Relaxed crystal structures

BeIn2S4 (I-4), relaxed in r2SCAN:
{"group": "I-4", "cell": {"a": 5.323, "c": 11.038}, "sites": [["In", "2a", 0, 0, 0], ["Be", "2b", 0, 0, 0.5], ["In", "2c", 0, 0.5, 0.25], ["S", "8g", 0.2947, 0.2618, 0.1202]]}

ScInS3 (Fddd), no spin, relaxed in r2SCAN:
{"group": "Fddd", "origin": 2, "cell": {"a": 7.494, "b": 10.457, "c": 22.642}, "sites": [["In", "16g", 0.125, 0.125, 0.206], ["Sc", "16g", 0.125, 0.125, 0.3784], ["S", "16e", 0.3756, 0.125, 0.125], ["S", "32h", 0.1155, 0.3702, 0.2043]]}

InSiS3 (Fdd2), no spin, relaxed in r2SCAN:
{"group": "Fdd2", "cell": {"a": 7.62, "b": 10.356, "c": 21.773}, "sites": [["In", "8a", 0, 0, 0.085], ["In", "8a", 0, 0, -0.0772], ["Si", "16b", 0.125, -0.0601, 0.2512], ["S", "16b", 0.0206, -0.2531, 0.2512], ["S", "16b", 0.2576, -0.0012, 0.168], ["S", "16b", 0.2496, 0.0018, 0.3339]]}

InSiS3 (R-3), no spin, relaxed in r2SCAN:
{"group": "R-3", "cell": {"a": 6.235, "c": 20.315}, "sites": [["In", "6c", 0, 0, 0.3336], ["Si", "6c", 0, 0, 0.0556], ["S", "18f", 0.3319, 0.0007, 0.0826]]}

BeIn2S4 (Pc), no spin, relaxed in r2SCAN:
{"group": "Pn", "cell": {"a": 6.262, "b": 6.697, "c": 7.508, "beta": 89.83}, "sites": [["Be", "2a", 0, 0.8324, 0.124], ["In", "2a", 0.0004, 0.8538, 0.6243], ["In", "2a", 0.4992, 0.6628, 0.3773], ["S", "2a", 0.3965, 0.8663, 0.6397], ["S", "2a", 0.8953, 0.6689, 0.3514], ["S", "2a", 0.339, 0.8114, 0.1079], ["S", "2a", 0.8663, 0.6838, 0.8989]]}
